Monoclinic TaTe3 from first principles

The starting structure is a guess, made by putting other elements into another crystal's structure, and relaxing or resizing it with learned potentials.

We optimised the atoms and lattice with plane-wave r2SCAN+D3(BJ) in our DFT code, keeping the symmetry. For comparison we relaxed it with rVV10 (our DFT code) and the machine-learned potential PET-MAD-S 1.6+D3(BJ).

Computing times, on virtual CPUs of a shared AMD EPYC server
Method | k-points | One run
r2SCAN+D3(BJ) (our DFT code) | 3×7×2 | 64 s on 2 CPUs
r2SCAN+D3(BJ) (GPAW) | 3×7×2 | not given
rVV10 (our DFT code) | 3×7×2 | 42 s on 2 CPUs
TASK (VASP) | 3×7×2 | not given
r2SCAN+D3(BJ)-ATM+SOC (our DFT code) | 3×7×2 | 65 s on 6 CPUs
HSE03 (VASP) | 2×4×1 | not given
HSE06+D3(BJ) (our DFT code) | 2×4×1 | 66 s on 2 CPUs
PET-MAD-S 1.6+D3(BJ) | n/a | under 1 s on 1 CPU
One run is the wall time to compute the 16-atom cell from scratch, at fixed geometry with those k-points, plus any analysis of its bands, orbitals and charges, which differs between methods.

The crystal is monoclinic (P21/m). Its primitive cell in extended XYZ format, in Å:
16
Lattice="10.7126 0 0.2362 0 3.71 0 -3.4929 0 10.9878" pbc="T T T"
Te -0.807 2.783 6.62
Te 8.027 0.928 4.604
Te 4.219 2.783 0.966
Te 3.001 0.928 10.258
Te 4.852 2.783 4.059
Te 2.368 0.928 7.165
Te 5.785 2.783 6.953
Te 1.435 0.928 4.271
Te 8.093 2.783 1.691
Te -0.874 0.928 9.532
Te 6.941 2.783 9.56
Te 0.279 0.928 1.664
Ta -0.642 2.783 3.629
Ta 7.862 0.928 7.595
Ta 1.223 2.783 8.968
Ta 5.997 0.928 2.256

Ta has 8 Te at 2.83 to 3.10 Å.

Property | r2SCAN+D3(BJ) | rVV10 | PET-MAD-S 1.6+D3(BJ)
Formation energy (eV/atom) | −0.342 | −0.209 | −0.349
Volume per atom (Å³) | 27.49 | 28.72 | 27.27
Bulk modulus (GPa) | n/a | 39 | 36
Shear modulus (GPa) | n/a | 20 | 22
Highest TO phonon at Γ (cm⁻¹) | n/a | 187 | 194

It has no band gap in r2SCAN+D3(BJ).

At 0 K, rVV10 finds no imaginary vibration at the zone centre.